Relaxed structures from a DFT study of Si on As's site at the As core of the 30° Shockley partial in GaAs (F-43m)

They can include metastable forms and reference structures, such as a clean host or a free molecule. Learned potentials proposed many of the starting structures, and made any amorphous part.

The defect in the dipole's cell (As287Ga288Si, charge +1), relaxed in r2SCAN:
576
Lattice="21.4436 -19.6645 0.9696 20.3312 19.6645 -0.8532 0 0 16.0337" pbc="T T T"
As 12.493 9.408 -0.361
Ga 28.723 10.23 -0.288
As 17.192 6.133 -0.185
As 24.149 6.123 -0.154
Ga 19.511 6.94 -0.154
Ga 26.456 6.938 -0.206
As 19.485 9.395 -0.168
As 26.426 9.39 -0.212
Ga 14.826 10.214 -0.236
Ga 21.801 10.207 -0.163
As 14.854 12.676 -0.208
Ga 24.115 13.481 -0.155
As 21.911 2.852 -0.071
Ga 17.252 3.679 -0.118
Ga 24.216 3.67 -0.097
As 21.804 12.664 -0.128
Ga 17.184 13.486 -0.138
As 24.143 15.935 -0.079
Ga 22.024 0.398 0.047
As 17.253 15.945 -0.049
Ga 19.583 16.777 -0.026
Ga 15.201 0.407 0.054
Ga 26.863 -2.859 0.239
As 12.962 -0.446 0.157
Ga 12.969 -2.907 0.288
As 29.296 -6.936 0.403
As 31.643 -3.587 0.396
Ga 10.733 -6.292 0.468
Ga 31.624 -6.07 0.496
As 10.747 -3.894 0.489
As 8.394 -7.003 0.595
Ga 6.109 -2.885 0.725
Ga 33.998 -2.811 0.86
As 6.154 -0.418 0.872
Ga 3.919 0.437 0.964
As 41.225 -0.423 1.1
Ga 38.936 0.412 1.166
As 4.226 2.882 1.206
As 34.164 -0.369 1.288
Ga 6.593 3.679 1.277
As 6.641 6.142 1.372
Ga 34.491 3.747 1.508
As 34.53 6.188 1.542
Ga 8.985 6.93 1.559
Ga 11.328 10.253 1.618
As 11.432 2.803 1.685
As 32.192 2.992 1.679
As 13.689 6.135 1.72
Ga 29.909 6.999 1.674
As 29.891 9.437 1.693
Si 9.574 -0.62 1.752
Ga 13.731 3.675 1.797
As 27.622 6.135 1.79
Ga 16.013 6.946 1.804
As 15.999 9.405 1.782
As 22.957 9.388 1.838
Ga 18.323 10.213 1.833
Ga 25.266 10.201 1.801
As 25.26 12.65 1.831
As 18.428 2.856 1.911
As 25.382 2.856 1.911
Ga 20.74 3.669 1.92
Ga 27.68 3.679 1.852
As 20.675 6.123 1.859
Ga 22.987 6.934 1.85
As 18.339 12.672 1.87
Ga 20.658 13.488 1.886
As 23.219 -0.419 2.05
As 30.044 -0.41 1.955
Ga 25.52 0.402 2.011
As 20.712 15.946 1.973
Ga 23.03 16.776 1.951
As 16.274 -0.415 2.115
Ga 11.681 0.361 2.081
Ga 18.57 0.405 2.071
As 18.733 -16.789 2.212
Ga 21.045 -15.958 2.176
As 21.043 -3.684 2.193
Ga 16.399 -2.868 2.22
Ga 23.356 -2.872 2.194
As 21.112 -13.502 2.257
Ga 16.501 -12.668 2.316
Ga 23.433 -12.685 2.265
As 16.505 -10.219 2.34
As 23.454 -10.227 2.294
Ga 18.814 -9.405 2.295
Ga 25.779 -9.414 2.336
As 18.79 -6.951 2.278
As 25.77 -6.956 2.309
Ga 21.103 -6.139 2.261
As 14.107 -3.699 2.308
As 28.053 -3.679 2.286
Ga 30.374 -2.823 2.323
Ga 14.152 -6.15 2.355
Ga 28.096 -6.136 2.381
Ga 9.547 -2.916 2.404
Ga 32.17 0.652 2.385
As 30.45 -10.257 2.485
Ga 11.878 -9.437 2.469
As 11.86 -6.998 2.495
As 32.793 -6.934 2.535
Ga 7.23 -6.195 2.612
As 7.261 -3.764 2.667
Ga 7.608 0.386 2.744
Ga 35.133 -6.152 2.755
As 35.191 -3.692 2.844
Ga 37.545 -2.892 2.932
As 2.836 -0.422 2.973
Ga 0.554 0.42 3.038
As 37.79 -0.437 3.151
Ga 35.506 0.366 3.256
As 7.786 2.826 3.275
As 35.619 2.854 3.466
Ga 10.155 3.587 3.594
As 10.165 6.075 3.595
Ga 33.381 6.989 3.565
As 12.494 9.408 3.649
Ga 31.087 3.846 3.693
As 31.052 6.261 3.682
Ga 12.49 6.932 3.698
Ga 28.737 10.227 3.718
As 14.922 2.852 3.844
As 28.843 2.86 3.844
As 17.186 6.126 3.824
Ga 26.463 6.948 3.8
As 19.487 9.395 3.84
As 26.431 9.4 3.794
Ga 14.824 10.219 3.774
Ga 21.804 10.21 3.846
As 14.845 12.684 3.804
Ga 24.13 13.491 3.85
As 21.915 2.853 3.934
Ga 17.244 3.668 3.895
Ga 24.218 3.67 3.91
As 24.157 6.125 3.852
Ga 19.506 6.937 3.856
As 21.816 12.669 3.879
Ga 17.176 13.487 3.876
As 24.186 15.951 3.926
Ga 22.06 0.401 4.044
Ga 28.915 0.379 3.981
As 17.235 15.946 3.972
Ga 19.562 16.775 3.988
As 19.765 -0.417 4.066
As 26.628 -0.422 4.059
Ga 15.051 0.405 4.093
As 22.188 -16.782 4.176
Ga 17.579 -15.963 4.231
Ga 24.52 -15.954 4.184
As 17.575 -3.689 4.219
As 24.532 -3.69 4.222
Ga 19.877 -2.871 4.188
As 12.738 -0.43 4.189
As 17.644 -13.505 4.305
As 24.589 -13.497 4.273
Ga 19.955 -12.683 4.268
Ga 26.924 -12.685 4.334
As 19.969 -10.226 4.297
Ga 22.287 -9.411 4.294
As 15.327 -6.962 4.342
As 22.269 -6.955 4.275
Ga 17.631 -6.142 4.283
Ga 24.59 -6.146 4.299
Ga 12.925 -2.877 4.303
Ga 26.851 -2.868 4.256
As 13.051 -10.241 4.441
As 26.954 -10.222 4.354
Ga 15.351 -9.41 4.355
As 29.3 -6.932 4.411
As 31.66 -3.584 4.401
Ga 29.288 -9.407 4.462
Ga 10.672 -6.133 4.486
Ga 31.63 -6.068 4.502
As 10.624 -3.667 4.481
As 8.384 -6.993 4.6
Ga 6.178 -2.891 4.704
As 6.419 -0.424 4.791
Ga 34.039 -2.848 4.854
Ga 4.103 0.416 4.936
Ga 32.254 0.647 4.868
As 41.154 -0.424 5.13
Ga 38.866 0.415 5.209
As 4.253 2.876 5.205
As 34.379 -0.435 5.284
Ga 6.603 3.687 5.26
As 6.647 6.147 5.373
Ga 34.512 3.752 5.487
As 32.229 2.972 5.643
As 34.538 6.191 5.55
Ga 8.99 6.931 5.559
Ga 11.328 10.255 5.626
As 11.378 2.784 5.706
As 13.673 6.112 5.733
Ga 29.904 7.005 5.712
As 29.89 9.441 5.714
Ga 13.714 3.645 5.812
Ga 27.672 3.683 5.831
As 27.617 6.139 5.799
Ga 16.003 6.933 5.812
As 15.994 9.394 5.788
As 22.958 9.389 5.846
Ga 18.32 10.206 5.84
Ga 25.268 10.2 5.81
As 25.257 12.65 5.844
As 18.435 2.856 5.916
As 25.375 2.855 5.921
Ga 20.745 3.669 5.927
As 20.678 6.124 5.866
Ga 22.99 6.935 5.855
As 18.34 12.665 5.874
Ga 20.66 13.486 5.89
Ga 23.036 16.782 5.943
As 30.243 -0.354 5.951
Ga 18.593 0.405 6.046
Ga 25.483 0.401 6.049
As 20.718 15.945 5.971
As 16.305 -0.421 6.064
As 23.193 -0.422 6.077
As 18.718 -16.787 6.225
Ga 21.035 -15.955 6.187
As 21.04 -3.686 6.207
Ga 16.407 -2.874 6.213
Ga 23.352 -2.874 6.207
As 21.107 -13.499 6.267
Ga 16.507 -12.666 6.323
Ga 23.428 -12.677 6.275
As 23.455 -10.22 6.302
Ga 18.815 -9.405 6.307
Ga 25.782 -9.407 6.347
As 18.789 -6.952 6.292
As 25.778 -6.947 6.318
Ga 14.16 -6.16 6.349
Ga 21.102 -6.14 6.273
As 14.115 -3.709 6.283
As 28.077 -3.659 6.291
Ga 30.403 -2.787 6.322
Ga 11.633 0.379 6.26
As 16.507 -10.217 6.352
Ga 11.879 -9.443 6.445
As 11.864 -7.005 6.436
Ga 28.107 -6.122 6.387
As 30.452 -10.256 6.492
As 32.789 -6.932 6.547
Ga 7.229 -6.206 6.627
Ga 9.532 -3.012 6.609
As 7.226 -3.767 6.706
Ga 35.128 -6.15 6.775
As 35.175 -3.689 6.88
As 2.873 -0.414 6.911
Ga 7.348 0.428 6.928
Ga 37.524 -2.88 6.954
Ga 0.585 0.422 6.995
As 9.518 -0.617 7.245
As 37.706 -0.419 7.207
Ga 35.409 0.441 7.344
As 7.757 2.85 7.288
As 35.601 2.899 7.486
Ga 10.149 3.599 7.628
As 10.153 6.081 7.606
Ga 33.375 6.994 7.572
Ga 31.088 3.728 7.68
As 31.071 6.18 7.681
Ga 12.486 6.931 7.707
As 12.492 9.406 7.656
Ga 28.723 10.227 7.729
As 28.815 2.884 7.842
As 17.191 6.132 7.831
Ga 26.456 6.938 7.811
As 19.486 9.395 7.849
As 26.425 9.39 7.804
Ga 14.826 10.212 7.781
As 14.854 12.675 7.81
Ga 29.001 0.439 7.915
As 14.943 2.85 7.851
As 21.911 2.852 7.946
Ga 17.254 3.678 7.899
Ga 24.217 3.67 7.92
As 24.15 6.123 7.863
Ga 19.511 6.94 7.863
Ga 21.802 10.207 7.854
As 21.805 12.664 7.889
Ga 17.184 13.485 7.879
Ga 24.115 13.48 7.86
As 24.139 15.935 7.936
As 26.701 -0.41 8.035
As 17.252 15.944 7.968
Ga 19.582 16.777 7.991
As 19.725 -0.416 8.086
Ga 15.21 0.41 8.072
Ga 22.026 0.398 8.065
As 22.195 -16.782 8.175
Ga 17.579 -15.958 8.248
Ga 24.526 -15.955 8.181
As 17.561 -3.685 8.231
As 24.543 -3.683 8.228
Ga 19.865 -2.869 8.198
As 12.965 -0.457 8.161
As 17.643 -13.501 8.316
As 24.592 -13.498 8.274
Ga 19.954 -12.682 8.279
Ga 26.926 -12.691 8.34
As 19.973 -10.225 8.306
Ga 22.29 -9.409 8.304
As 22.275 -6.953 8.283
Ga 17.62 -6.14 8.294
Ga 24.596 -6.14 8.306
Ga 12.987 -2.918 8.304
Ga 26.863 -2.859 8.256
As 26.953 -10.226 8.363
Ga 15.34 -9.411 8.365
As 15.313 -6.96 8.355
As 29.296 -6.935 8.421
As 31.643 -3.587 8.413
As 13.031 -10.223 8.45
Ga 29.287 -9.41 8.47
Ga 10.732 -6.303 8.486
Ga 31.624 -6.07 8.513
As 10.755 -3.895 8.49
As 8.392 -7.004 8.608
Ga 6.106 -2.899 8.729
Ga 33.998 -2.811 8.877
As 6.144 -0.425 8.868
Ga 3.906 0.442 8.982
As 41.223 -0.423 9.117
Ga 38.934 0.412 9.183
As 4.222 2.885 9.222
As 34.164 -0.37 9.305
Ga 6.588 3.684 9.286
As 6.639 6.144 9.39
Ga 34.491 3.746 9.525
As 34.53 6.187 9.559
Ga 8.985 6.927 9.576
Ga 11.327 10.251 9.635
As 11.423 2.807 9.701
As 32.192 2.991 9.696
As 13.685 6.129 9.738
Ga 29.91 6.998 9.691
As 29.892 9.437 9.711
As 9.58 -0.623 9.776
Ga 13.738 3.67 9.815
As 27.622 6.135 9.807
Ga 16.012 6.942 9.821
As 15.998 9.401 9.799
Ga 25.27 10.204 9.818
As 25.263 12.656 9.847
As 18.429 2.856 9.927
As 25.382 2.856 9.928
Ga 20.741 3.669 9.937
Ga 27.681 3.679 9.869
As 20.676 6.124 9.876
Ga 22.989 6.936 9.867
As 22.959 9.391 9.855
Ga 18.322 10.211 9.85
As 18.338 12.67 9.887
Ga 20.658 13.487 9.903
As 30.044 -0.41 9.972
Ga 25.522 0.402 10.028
As 20.711 15.945 9.99
Ga 23.029 16.775 9.969
As 16.274 -0.416 10.134
As 23.221 -0.419 10.067
Ga 11.765 0.392 10.097
Ga 18.571 0.406 10.089
As 18.732 -16.789 10.23
Ga 21.044 -15.957 10.193
As 21.045 -3.685 10.21
Ga 16.407 -2.869 10.236
Ga 23.357 -2.872 10.212
As 21.111 -13.502 10.274
Ga 16.502 -12.669 10.333
Ga 23.432 -12.684 10.282
As 23.453 -10.226 10.311
Ga 18.815 -9.406 10.312
As 18.792 -6.953 10.295
As 25.77 -6.955 10.327
Ga 21.104 -6.139 10.278
As 14.115 -3.704 10.326
As 28.053 -3.679 10.304
Ga 30.374 -2.823 10.34
As 16.506 -10.22 10.357
Ga 25.779 -9.413 10.355
Ga 14.156 -6.157 10.371
Ga 28.096 -6.136 10.398
Ga 9.561 -3.01 10.425
Ga 32.17 0.652 10.402
As 30.449 -10.259 10.502
Ga 11.878 -9.439 10.485
As 11.862 -6.999 10.513
As 32.792 -6.935 10.552
Ga 7.236 -6.197 10.629
As 7.251 -3.754 10.683
Ga 35.133 -6.153 10.772
Ga 7.493 0.412 10.762
As 35.19 -3.693 10.861
Ga 37.544 -2.892 10.949
As 2.831 -0.424 10.99
Ga 0.55 0.421 11.053
As 37.79 -0.438 11.168
Ga 35.505 0.365 11.273
As 7.797 2.826 11.281
As 35.618 2.854 11.483
Ga 10.174 3.582 11.634
As 10.162 6.07 11.613
Ga 33.382 6.989 11.582
Ga 31.086 3.847 11.71
As 31.052 6.261 11.699
Ga 12.49 6.928 11.717
As 12.492 9.404 11.666
Ga 28.737 10.229 11.735
As 17.186 6.125 11.841
Ga 26.464 6.95 11.816
As 26.432 9.401 11.812
Ga 14.823 10.217 11.791
As 14.845 12.682 11.821
As 14.923 2.852 11.864
As 28.843 2.86 11.861
Ga 17.247 3.668 11.912
Ga 24.218 3.671 11.926
As 24.158 6.126 11.869
Ga 19.506 6.937 11.873
As 19.487 9.395 11.857
Ga 21.804 10.21 11.863
As 21.816 12.669 11.896
Ga 17.175 13.486 11.893
Ga 24.131 13.489 11.87
As 24.184 15.948 11.943
Ga 28.916 0.379 11.998
As 21.916 2.854 11.951
As 17.234 15.945 11.989
Ga 19.562 16.774 12.005
As 19.766 -0.417 12.082
As 26.629 -0.422 12.076
Ga 15.047 0.406 12.108
Ga 22.06 0.402 12.061
As 22.187 -16.782 12.193
Ga 17.579 -15.963 12.249
Ga 24.519 -15.953 12.203
As 17.577 -3.69 12.237
As 24.532 -3.69 12.24
Ga 19.878 -2.87 12.205
As 12.725 -0.433 12.223
As 17.643 -13.505 12.323
As 24.588 -13.497 12.29
Ga 19.954 -12.683 12.286
As 19.969 -10.226 12.315
Ga 22.286 -9.411 12.312
As 22.269 -6.955 12.292
Ga 17.632 -6.142 12.3
Ga 24.59 -6.145 12.316
Ga 12.936 -2.882 12.318
Ga 26.851 -2.867 12.273
Ga 26.923 -12.687 12.354
As 26.953 -10.223 12.372
Ga 15.351 -9.411 12.372
As 15.329 -6.963 12.361
As 29.3 -6.933 12.428
As 31.66 -3.584 12.417
As 13.052 -10.242 12.457
Ga 29.288 -9.408 12.48
Ga 10.673 -6.135 12.504
Ga 31.63 -6.069 12.519
As 10.633 -3.661 12.52
As 8.384 -6.989 12.62
Ga 6.175 -2.899 12.739
As 6.409 -0.436 12.831
Ga 34.039 -2.848 12.871
Ga 32.254 0.648 12.885
Ga 4.092 0.416 12.953
As 41.153 -0.425 13.147
Ga 38.865 0.415 13.226
As 4.253 2.873 13.222
As 34.379 -0.435 13.301
Ga 6.607 3.671 13.29
As 6.65 6.136 13.387
Ga 34.512 3.752 13.504
As 34.538 6.191 13.567
Ga 8.99 6.928 13.58
Ga 11.327 10.254 13.642
As 11.382 2.779 13.735
As 32.229 2.973 13.66
Ga 29.904 7.007 13.729
As 29.89 9.443 13.731
Ga 13.714 3.644 13.835
Ga 27.672 3.684 13.847
As 13.674 6.111 13.751
As 27.617 6.139 13.815
Ga 16.003 6.933 13.829
As 15.994 9.394 13.805
Ga 25.269 10.202 13.828
As 18.435 2.857 13.933
As 25.375 2.856 13.937
Ga 20.745 3.67 13.944
As 20.679 6.124 13.883
Ga 22.991 6.936 13.872
As 22.959 9.389 13.863
Ga 18.32 10.206 13.857
As 18.341 12.665 13.891
As 25.259 12.652 13.863
Ga 20.66 13.486 13.907
As 30.243 -0.354 13.968
As 20.719 15.944 13.987
Ga 23.037 16.781 13.963
As 16.301 -0.42 14.08
As 23.192 -0.422 14.094
Ga 18.59 0.406 14.059
Ga 25.483 0.401 14.066
As 18.718 -16.787 14.242
Ga 21.035 -15.955 14.205
As 21.04 -3.686 14.225
Ga 16.404 -2.873 14.228
Ga 23.352 -2.874 14.224
As 21.106 -13.499 14.284
Ga 16.507 -12.665 14.34
Ga 23.428 -12.677 14.293
As 23.455 -10.22 14.32
Ga 18.815 -9.404 14.324
As 18.789 -6.951 14.309
As 25.778 -6.947 14.335
Ga 21.101 -6.14 14.291
As 14.114 -3.706 14.306
As 28.077 -3.659 14.308
Ga 30.403 -2.787 14.338
Ga 11.599 0.369 14.302
As 16.506 -10.216 14.37
Ga 25.782 -9.407 14.364
Ga 14.159 -6.157 14.364
Ga 28.107 -6.122 14.404
As 30.451 -10.259 14.508
Ga 11.879 -9.442 14.459
As 11.865 -7.004 14.453
As 32.789 -6.933 14.563
Ga 7.232 -6.2 14.651
As 7.232 -3.763 14.734
Ga 9.532 -2.981 14.65
Ga 35.128 -6.151 14.792
As 35.175 -3.69 14.897
As 2.872 -0.416 14.93
Ga 37.524 -2.88 14.97
Ga 0.585 0.421 15.011
Ga 7.369 0.413 14.961
As 37.706 -0.419 15.224
As 9.524 -0.61 15.312
As 7.763 2.843 15.314
Ga 35.409 0.441 15.361
As 35.601 2.899 15.503
As 10.155 6.081 15.624
Ga 33.374 6.995 15.589
Ga 10.155 3.598 15.661
Ga 31.088 3.729 15.697
As 31.071 6.181 15.698
Ga 12.486 6.933 15.726
Ga 29.001 0.439 15.932
As 14.943 2.85 15.871
As 28.815 2.884 15.859
As 19.722 -0.415 16.1
As 26.7 -0.409 16.052
As 22.196 -16.783 16.191
Ga 24.528 -15.957 16.202
As 17.557 -3.683 16.248
As 24.542 -3.683 16.245
Ga 19.863 -2.868 16.214
Ga 17.579 -15.958 16.265
As 17.642 -13.501 16.333
As 24.593 -13.5 16.29
Ga 19.954 -12.682 16.297
As 19.973 -10.225 16.324
Ga 22.29 -9.409 16.321
As 22.275 -6.953 16.3
Ga 17.618 -6.138 16.31
Ga 24.596 -6.14 16.322
Ga 26.929 -12.696 16.356
As 26.954 -10.23 16.378
Ga 15.338 -9.408 16.382
As 15.311 -6.957 16.372
As 13.03 -10.221 16.466
Ga 29.287 -9.411 16.486
